Relaxed structures: amorphous As50Sb5Te45

A learned potential made each cell by melting and quenching, and DFT then relaxed it at 0 K.

A cell of the glass, with its volume free (As49Sb5Te44), relaxed in r2SCAN+rVV10:
98
Lattice="14.5651 0 0 0 14.5651 0 0 0 14.5651" pbc="T T T"
As 10.95 3.73 0.254
As 10.03 14.463 0.537
As 5.405 10.589 0.646
Te 1.459 5.383 0.79
As 4.213 8.388 0.76
Te 7.947 12.892 0.857
As 6.498 7.384 1.09
As 14.526 13.917 1.085
Te 7.248 3.543 1.16
As 12.084 13.064 1.185
As 4.618 0.428 1.281
Te 12.997 2.666 1.518
Te 2.951 2.419 1.731
As 10.492 5.723 1.678
As 2.871 11.747 1.798
Te 12.952 6.616 2.151
Te 10.98 9.762 2.228
As 0.487 12.071 2.623
As 10.137 0.711 2.913
Te 6.981 10.04 2.869
Te 3.173 8.771 3.131
Te 7.695 1.621 3.246
Te 6.323 6.058 3.393
As 11.704 12.008 3.399
Te 4.34 13.294 3.357
As 12.848 4.338 3.559
As 3.747 5.446 3.596
Te 0.376 14.511 3.569
As 9.397 13.028 3.671
As 4.433 3.048 3.795
Te 0.751 4.124 4.386
As 5.348 8.921 4.6
Te 10.258 8.87 4.782
As 3.005 1.882 5.487
As 11.902 6.931 5.568
Te 9.356 3.957 5.814
Te 14.215 8.194 5.804
As 5.135 0.684 5.916
Te 4.067 10.885 5.994
As 11.197 2.148 6.072
Te 3.669 6.091 6.153
Te 9.156 13.789 6.223
As 6.951 12.22 6.285
Te 0.345 12.569 6.517
Sb 0.85 5.802 6.719
As 12.382 13.217 6.74
Te 6.043 2.88 7.2
As 12.811 3.687 7.227
Te 7.977 10.019 7.357
As 3.475 3.295 7.59
As 11.847 10.92 7.563
As 4.049 13.839 7.64
Te 14.386 1.712 7.922
As 10.923 7.226 7.89
As 9.658 5.068 8.224
As 10.446 1.459 8.343
As 4.309 9.693 8.392
As 1.85 9.793 8.547
As 6.281 13.253 8.468
As 12.48 0.086 8.813
As 9.716 11.377 8.814
As 0.911 12.037 9.025
As 11.397 3.621 9.234
Te 6.4 6.097 9.228
Te 13.054 6.748 9.304
Te 3.372 1.136 9.419
Te 3.708 5.838 9.842
Te 13.236 10.763 9.795
As 5.744 11.21 9.759
Te 5.898 2.084 10.457
Te 9.865 9.571 10.717
As 1.431 8.91 10.849
As 4.152 12.579 11.071
Te 3.983 8.477 11.396
Te 8.169 13.459 11.352
Sb 13.723 2.911 11.47
Te 8.699 3.369 11.58
Te 1.006 5.604 11.639
Sb 7.783 6.092 11.762
Te 11.477 6.869 11.799
Te 12.502 13.026 11.975
As 1.273 11.024 12.193
Te 11.811 1.153 12.731
As 5.9 13.327 12.691
As 3.659 10.835 12.759
As 5.346 1.173 12.898
Te 1.295 1.897 13.036
As 12.497 4.744 13.131
Sb 9.126 11.442 13.126
As 2.561 4.23 13.226
Te 6.936 9.598 13.22
Sb 7.874 1.645 13.704
Te 5.779 5.52 13.694
As 14.126 6.459 13.908
As 12.255 11.237 14.024
Te 9.714 7.285 14.356
Te 0.169 10.087 14.379
Te 2.85 13.629 14.431

A cell of the glass, with its volume free (As51Sb5Te46), relaxed in r2SCAN+rVV10:
102
Lattice="14.6648 0 0 0 14.6648 0 0 0 14.6648" pbc="T T T"
As 0.299 12.009 0.058
As 3.947 10.119 0.794
Te 13.162 6.532 1.026
Te 9.634 8.915 1.047
As 10.474 12.597 1.056
Te 3.667 13.549 1.215
As 13.925 13.976 1.196
Te 10.546 5.484 1.421
As 5.85 8.62 1.354
Sb 7.232 2.316 1.479
As 7.523 10.448 1.616
As 2.387 1.167 1.869
Te 10.879 1.266 1.96
Te 7.278 5.324 2.134
Te 7.545 13.965 2.189
Te 1.36 4.061 2.273
Te 4.167 4.598 2.382
As 2.68 8.994 2.689
Te 13.358 8.818 2.768
Te 12.306 11.836 2.938
As 5.162 13.967 3.287
Te 5.006 2.139 3.648
As 1.896 11.227 3.561
As 1.171 0.062 3.746
As 4.929 8.626 3.688
As 14.045 1.711 3.755
As 11.274 14.253 4.015
As 12.676 4.637 4.322
Te 11.12 8.287 4.357
Te 5.672 11.082 4.385
As 8.309 5.15 4.587
As 0.33 3.762 4.749
Te 9.198 2.659 4.848
Te 14.523 11.072 5.226
As 9.486 12.86 5.256
As 3.374 11.649 5.498
As 2.821 0.126 5.637
As 12.694 0.9 5.648
As 6.197 4.604 5.818
Te 2.911 5.816 5.858
As 11.558 3.121 5.993
Sb 1.252 8.136 5.981
Te 7.523 14.356 5.997
Te 12.517 6.593 6.082
Te 8.298 7.998 6.198
As 5.303 6.913 6.368
Te 2.985 2.37 7.055
Te 3.259 9.676 7.284
As 10.928 12.913 7.32
Te 1.028 13.837 7.389
As 11.008 10.434 7.473
Te 9.27 5.875 7.846
Sb 8.357 10.253 7.939
As 7.095 4.434 8.134
Te 14.597 4.677 8.113
Te 5.198 13.202 8.275
Te 9.272 1.183 8.39
As 0.146 7.404 8.382
As 5.624 6.338 8.813
As 8.973 13.269 8.831
As 3.429 5.17 8.931
As 1.514 1.279 8.966
Te 14.515 10.501 9.044
As 5.232 0.88 9.525
Te 2.419 7.435 9.762
As 11.921 10.521 9.773
Sb 2.996 12.5 9.92
Te 10.828 4.045 10.03
Te 11.256 8.002 10.209
As 13.26 5.058 10.357
Te 11.222 1.143 10.496
Te 5.435 9.425 10.539
Te 8.207 9.162 10.604
As 3.099 0.411 10.726
Te 10.338 13.034 11.06
As 6.922 0.318 11.277
Te 3.766 3.807 11.347
As 0.561 10.264 11.57
Te 14.234 13.921 11.645
Te 14.308 3.034 11.657
As 14.59 7.883 12.068
Te 4.763 11.683 12.059
As 6.92 2.616 12.242
As 13.479 11.632 12.728
Te 5.982 5.664 12.917
Te 12.069 7.828 12.953
Sb 10.428 4.942 13.195
Te 2.178 5.1 13.201
Te 8.042 7.507 13.335
As 5.525 14.368 13.275
As 3.298 8.817 13.431
As 1.601 13.741 13.401
Te 9.122 2.32 13.684
As 7.637 11.183 13.897
Te 12.883 3.611 13.99
As 10.165 10.871 13.966
As 5.367 2.096 14.139
As 7.709 13.649 14.224
As 4.025 6.604 14.413
Te 0.939 8.272 14.475
As 0.687 1.003 14.662
As 11.818 14.398 14.663

A cell of the glass, with its volume free (As49Sb5Te44), relaxed in r2SCAN+rVV10:
98
Lattice="14.4207 0 0 0 14.4207 0 0 0 14.4207" pbc="T T T"
As 5.005 4.616 0.113
As 2.302 7.398 0.18
Te 10.842 9.73 0.203
As 13.009 6.371 0.534
As 10.577 14.1 0.497
As 12.21 2.874 0.71
As 14.136 14.195 0.897
Te 1.776 3.763 1.011
As 4.586 6.876 1.016
As 9.372 7.701 1.006
As 13.126 8.791 1.088
Te 3.535 13.522 1.313
As 8.323 3.049 1.416
As 10.409 4.31 1.824
Te 2.282 9.553 1.76
As 13.847 11.951 2.025
Sb 5.927 0.343 2.104
As 12.223 0.828 2.108
As 1.321 6.104 2.084
As 5.463 11.013 2.136
Te 7.673 12.44 2.231
Te 6.477 4.266 2.777
Te 6.627 8.674 2.909
Te 0.388 2.579 3.113
As 3.542 6.174 3.193
Te 9.198 1.373 3.404
As 12.498 6.035 3.473
Te 11.774 12.269 3.646
Te 12.423 8.63 3.725
Sb 2.128 14.205 3.737
As 10.059 5.829 3.872
As 3.37 8.537 3.915
As 0.955 11.775 4.022
As 8.611 9.799 4.274
As 4.968 11.278 4.587
As 11.18 2.687 4.655
Te 4.715 13.877 5.029
As 13.526 4.72 5.319
As 7.347 11.707 5.255
As 1.239 8.552 5.62
As 13.564 12.411 5.627
Te 4.249 3.178 5.803
Te 1.426 5.898 5.823
Te 13.998 0.635 5.861
As 9.866 4.364 5.854
As 6.876 3.592 6.036
Te 5.31 7.101 6.096
As 11.385 0.843 6.305
Te 9.181 8.261 6.318
Te 7.721 1.103 6.358
Te 13.168 9.102 6.788
Te 11.935 5.294 7.38
Te 2.425 11.66 7.371
Te 6.36 10.723 7.64
Te 9.99 12.557 7.581
Te 2.57 1.515 7.679
As 2.534 9.041 7.728
As 7.004 8.084 7.804
Sb 4.205 5.263 8.083
Te 11.002 2.04 8.578
Te 6.855 4.464 8.602
Te 6.394 0.382 8.731
As 8.615 10.941 9.085
Te 0.097 5.224 9.185
Te 0.301 8.867 9.225
Te 0.19 1.034 9.308
Sb 13.986 11.753 9.264
Te 11.288 8.823 9.599
As 11.032 13.959 9.65
As 3.409 2.864 9.831
As 3.12 12.756 9.767
As 8.011 1.617 10.454
Te 10.137 5.343 10.487
Te 4.732 6.92 10.675
As 7.503 12.446 10.712
Te 4.544 10.978 11.044
As 4.408 0.95 11.088
As 1.281 2.659 11.111
Te 11.986 11.043 11.185
As 1.034 12.867 11.199
Sb 12.852 4.612 11.346
As 9.22 14.066 11.389
As 8.09 8.431 11.61
As 10.459 7.579 11.795
Te 2.659 9.054 11.76
Te 12.589 1.055 12.142
Te 3.43 5.053 12.238
As 6.309 2.004 12.273
Te 13.819 6.982 12.489
Te 8.216 10.8 12.743
Te 2.54 1.195 12.953
Te 1.143 11.052 13.123
Te 7.347 5.085 13.291
As 10.477 1.818 13.635
As 12.56 13.257 13.605
Te 6.676 14.252 13.683
As 7.384 7.685 13.859
As 10.652 5.878 14.33

A cell of the glass, with its volume free (As51Sb5Te46), relaxed in r2SCAN+rVV10:
102
Lattice="14.6553 0 0 0 14.6553 0 0 0 14.6553" pbc="T T T"
Te 10.626 9.023 0.228
Te 11.419 4.564 0.343
Te 0.262 10.245 0.296
Sb 13.038 12.902 0.431
As 8.139 9.941 0.495
Te 0.747 14.397 0.614
Te 2.502 3.14 0.659
Te 2.015 5.837 0.678
Te 6.836 7.675 0.858
As 14.534 3.032 0.985
Sb 9.371 12.768 1.308
Te 11.213 0.265 1.466
Te 6.26 1.166 1.683
As 12.653 6.391 1.741
Te 5.416 11.787 1.705
As 8.361 2.822 1.771
As 14.271 1.212 2.629
As 14.583 4.961 2.573
As 4.185 9.669 2.627
As 5.039 4.078 2.881
Te 11.035 9.855 2.898
Te 3.231 0.122 3.065
Sb 0.012 9.906 3.12
As 7.416 4.652 3.184
Te 3.967 6.456 3.228
Te 13.386 12.417 3.344
Te 11.003 5.825 3.753
Te 9.661 1.931 4.043
As 6.302 9.189 4
Te 8.186 12.481 3.957
As 9.546 8.019 4.134
As 2.024 3.655 4.309
As 1.32 1.265 4.433
Te 2.491 10.5 4.428
Te 13.253 3.402 4.575
As 6.824 14.597 4.758
As 4.595 13.434 4.935
As 5.741 7.038 5.118
As 7.682 3.254 5.23
Te 4.454 3.202 5.297
Te 0.411 6.93 5.294
As 12.541 9.922 5.764
As 11.01 13.329 5.821
As 0.474 4.402 6.143
Te 0.47 12.725 6.223
As 10.753 8.274 6.309
Te 6.104 10.472 6.251
Te 8.759 5.271 6.557
Te 13.141 14.63 6.843
As 4.409 8.211 6.871
As 3.709 14.635 6.935
As 7.396 13.849 7.082
As 9.62 0.316 7.166
Sb 14.043 8.445 7.501
As 11.574 11.496 7.458
Te 10.921 3.902 7.642
As 9.501 10.082 7.58
Te 2.751 6.105 7.851
Te 5.846 1.145 7.953
As 1.738 9.718 8.012
As 3.76 12.478 8.233
As 6.064 7.604 8.644
As 2.349 2.709 8.723
As 1.312 12.09 8.662
As 0.826 0.714 9.129
Te 11.227 6.27 9.185
Te 10.61 14.168 9.538
Sb 4.771 5.387 9.622
As 0.647 4.295 9.651
As 13.689 2.332 9.759
Te 7.111 11.94 9.841
Te 10.635 9.561 9.948
Te 7.851 3.252 10.078
Te 5.009 9.475 10.166
As 2.011 8.555 10.257
Te 4.609 13.364 10.547
As 14.123 7.959 10.627
As 10.395 3 10.674
As 3.358 2.462 11.027
As 8.528 13.881 11.12
Te 13.897 10.494 11.221
Te 2.006 0.183 11.45
As 10.491 5.336 11.54
As 7.391 7.049 11.586
As 1.855 10.706 11.558
As 1.65 4.039 11.932
As 9.251 8.654 12.002
Te 12.934 13.761 12.04
Te 3.414 6.024 12.12
Te 13.399 1.81 12.344
As 7.262 2.24 12.438
As 5.674 8.558 12.534
As 12.665 4.965 12.685
As 7.655 10.406 12.697
Te 9.834 12.257 12.738
Te 9.805 1.885 13.027
Te 13.496 7.392 13.174
As 8.252 6.211 13.784
As 2.609 9.743 13.826
Te 4.037 11.925 13.89
Te 6.561 4.211 14.133
Te 7.382 14.144 14.452

A cell of the glass, with its volume free (As49Sb5Te44), relaxed in r2SCAN+rVV10:
98
Lattice="14.5416 0 0 0 14.5416 0 0 0 14.5416" pbc="T T T"
Te 5.88 4.559 0.184
Te 8.601 12.75 0.33
As 6.448 11.176 0.354
As 2.77 10.632 0.75
Te 3.47 1.525 0.769
Te 5.92 0.122 0.884
As 7.849 2.951 0.877
As 13.885 3.384 0.999
Te 8.426 8.063 1.079
Te 12.501 13.265 1.522
As 0.981 9.077 1.605
Te 2.935 5.406 1.746
As 4.547 9.344 2.01
As 0.283 1.391 2.133
As 11.97 9.919 2.296
Te 11.626 7.28 2.371
Te 0.236 5.384 2.522
Te 10.613 2.187 2.766
As 9.326 12.783 2.845
As 12.744 0.694 3.325
As 5.907 6.46 3.345
As 2.684 8.245 3.28
As 9.741 10.357 3.274
Te 0.938 12.203 3.258
As 4.509 4.398 3.67
As 1.256 2.797 3.967
Te 8.228 5.41 4.004
Te 7.002 12.448 4.027
Te 2.991 10.722 4.495
As 7.114 1.594 4.563
As 9.551 1.16 4.967
Te 2.772 0.819 5.059
As 12.039 13.148 5.415
Te 5.198 7.832 5.502
Te 13.745 8.709 5.511
As 14.333 12.3 5.611
Te 13.846 2.537 5.725
Te 2.973 5.049 5.672
Te 10.676 10.817 5.701
As 7.284 3.766 5.849
Sb 7.838 8.712 5.957
As 9.69 3.272 6.284
As 6.224 0.301 6.548
Sb 8.215 12.949 6.6
Sb 0.662 0.081 6.819
As 0.576 6.97 6.887
Sb 3.538 2.746 7.252
Te 3.099 12.536 7.41
Te 6.637 10.765 7.566
Te 8.34 6.723 7.925
Te 2.447 8.404 8.119
Te 12.438 9.006 8.111
Te 12.152 13.315 8.088
As 1.227 10.733 8.337
As 6.672 1.845 8.356
Te 12.185 1.533 8.535
Te 12.002 5.103 8.624
Te 9.354 2.342 8.74
Te 1.239 3.543 8.684
As 13.869 7.016 9.032
Te 3.289 0.055 9.378
As 9.062 9.856 9.523
Te 5.37 5.225 9.871
Te 8.955 13.463 10.045
As 7.855 7.835 10.238
Te 5.348 8.697 10.348
Sb 6.145 0.207 10.414
As 5.919 11.3 10.584
As 2.717 2.892 10.752
Te 11.113 8.698 10.882
Te 1.807 10.895 10.872
Te 10.802 5.708 11.055
As 7.357 3.932 11.177
As 0.389 13.098 11.213
As 8.268 11.288 11.366
As 12.84 11.801 11.428
Te 3.273 5.313 11.684
As 0.969 1.956 12.246
Te 14.02 4.836 12.173
As 5.844 2.317 12.25
Te 11.628 13.966 12.258
Te 10.264 2.855 12.455
Te 13.912 7.603 12.889
Te 5.01 12.142 12.935
As 7.555 5.649 13.001
As 2.658 0.373 13.097
As 3.163 9.135 13.313
As 7.61 1.27 13.608
As 0.889 13.246 13.644
As 6.994 9.095 13.656
Te 13.482 10.593 13.699
As 1.178 3.804 13.876
As 13.439 0.158 14.062
As 9.427 4.532 14.265
As 1.572 7.469 14.334
As 10.767 7.579 14.427
As 4.951 7.901 14.478
As 11.03 10.076 14.534

A cell of the glass, with its volume free (As51Sb5Te46), relaxed in r2SCAN+rVV10:
102
Lattice="14.6806 0 0 0 14.6806 0 0 0 14.6806" pbc="T T T"
Te 9.938 10.529 0.418
As 11.372 1.364 0.485
As 5.154 6.448 0.648
Te 4.001 11.982 0.629
Te 13.905 2.174 0.685
Te 5.395 1.115 0.795
Te 10.823 4.833 0.869
Te 1.521 6.313 0.926
As 10.263 7.456 0.947
Te 7.209 10.023 0.856
As 6.394 13.066 1.006
Te 2.497 1.326 1.116
As 12.696 7.789 1.446
As 12.904 10.284 1.443
As 0.754 10.301 1.493
As 11.95 13.953 1.648
Te 9.479 13.043 2.038
Te 7.678 4.752 2.404
Te 0.68 12.634 2.66
Te 2.515 3.978 2.817
As 9.127 6.847 3.144
As 1.201 7.669 3.129
As 13.705 3.49 3.222
Te 3.728 8.499 3.185
Sb 3.449 12.973 3.206
Te 8.463 0.929 3.268
Te 7.295 8.768 3.357
As 11.323 2.695 3.654
Te 12.659 11.208 3.919
As 14.619 1.419 4.243
Te 5.908 5.543 4.41
Sb 10.637 9.313 4.431
Te 6.776 13.757 4.421
Te 3.458 2.027 4.746
As 12.276 0.65 4.767
Te 3.881 10.679 4.859
Te 1.89 5.739 5.037
Te 12.511 7.259 5.091
Sb 6.039 2.955 5.519
As 11.451 4.004 5.775
As 14.189 4.823 5.758
Te 14.311 9.249 6.176
As 0.064 2.512 6.49
Te 10.04 13.436 6.621
Te 2.254 14.107 6.766
As 6.609 0.032 6.872
As 12.335 1.965 6.935
Te 9.066 4.236 6.938
As 9.034 6.892 6.869
Te 10.202 10.053 7.09
As 8.879 0.996 7.225
Te 5.306 7.765 7.256
As 0.884 11.91 7.336
As 7.601 12.442 7.432
Te 13.244 13.124 7.765
Te 0.994 7.796 8.045
Te 5.737 3.774 8.2
Sb 11.283 7.461 8.298
Te 4.755 11.985 8.593
Te 2.975 4.232 8.804
As 7.439 7.2 8.765
As 1.157 0.602 8.9
As 12.529 10.846 8.898
As 7.701 9.674 9.111
Te 12.431 4.589 9.223
As 4.102 8.403 9.526
As 9.317 0.403 9.594
As 1.779 11.335 9.577
As 7.934 13.026 9.824
As 3.043 1.859 9.948
As 5.703 14.096 9.94
Te 0.279 4.95 10.365
As 5.634 10.165 10.383
Te 7.55 2.031 10.691
Te 14.57 8.152 10.653
As 14.316 10.771 10.66
As 1.851 13.599 10.653
As 5.138 6.501 10.783
Te 10.007 7.337 10.91
Te 10.894 11.523 10.861
As 8.987 9.704 11.236
Te 13.971 1.581 11.549
As 14.207 13.662 11.486
Te 10.894 3.944 11.584
As 1.714 2.493 11.972
As 5.067 13.347 12.222
As 3.249 6.068 12.365
As 6.151 8.092 12.42
As 6.716 4.664 12.671
Te 11.082 0.127 12.866
As 4.834 1.076 12.875
As 2.467 0.485 13.243
Te 7.411 12.883 13.308
Te 8.291 2.593 13.381
Te 12.623 7.932 13.439
Sb 12.812 5.023 13.465
Te 0.942 10.902 13.56
As 4.003 8.026 13.735
As 4.532 4.474 13.891
As 14.623 13.346 13.91
As 7.334 6.597 14.055
As 12.189 12.728 14.157
